Hf2TlN (P63/mmc)

Hf2TlN was modelled from Hf2InN (P63/mmc; itself a constructed crystal) by replacing In by Tl.

Method
The geometry is from r2SCAN (our DFT code, 500 eV cutoff) under symmetry constraints. Values from PBEsol (our DFT code) and the machine-learned potential PET-OMat-S follow a separate relaxation.

Computing times, on virtual CPUs of a shared AMD EPYC server
Method | k-points | One run
r2SCAN (our DFT code) | 14×14×3 | 58 s on 1 CPU
PBEsol (our DFT code) | 14×14×3 | 35 s on 1 CPU
r2SCAN+SOC (our DFT code) | 14×14×3 | 76 s on 2 CPUs
MS1 (VASP) | 14×14×3 | not given
PET-OMat-S | n/a | under 1 s on 1 CPU
One run is the wall time to compute the 8-atom cell from scratch, at fixed geometry with those k-points, plus any analysis of its bands, orbitals and charges, which differs between methods.

The density of states is a broadened average over interpolated bands, and can be 20% or more from the value at the Fermi level itself.

Structure
The crystal is hexagonal, P63/mmc (No. 194), with a = 3.259 Å, c = 14.752 Å. Its sites are N 2a (0, 0, 0); Tl 2c (1/3, 2/3, 1/4); Hf 4f (2/3, 1/3, 0.0835).

Properties
Property | r2SCAN | PBEsol | PET-OMat-S
Formation energy (eV/atom) | −0.999 | −1.033 | −0.938
Volume per atom (Å³) | 16.96 | 16.63 | 17.22
Bulk modulus (GPa) | n/a | 154 | 136
Density of states at E_F (states/eV per atom) | 0.38 | 0.38 | n/a
Shear modulus (GPa) | n/a | 85 | 67
Debye temperature from elasticity (K) | n/a | 316 | 283
Highest phonon at Γ (cm⁻¹) | 523 | 542 | 509

It has no band gap in r2SCAN, and the states at the Fermi level are mainly Hf d.

Stability
At 0 K, r2SCAN finds no imaginary vibration at the zone centre.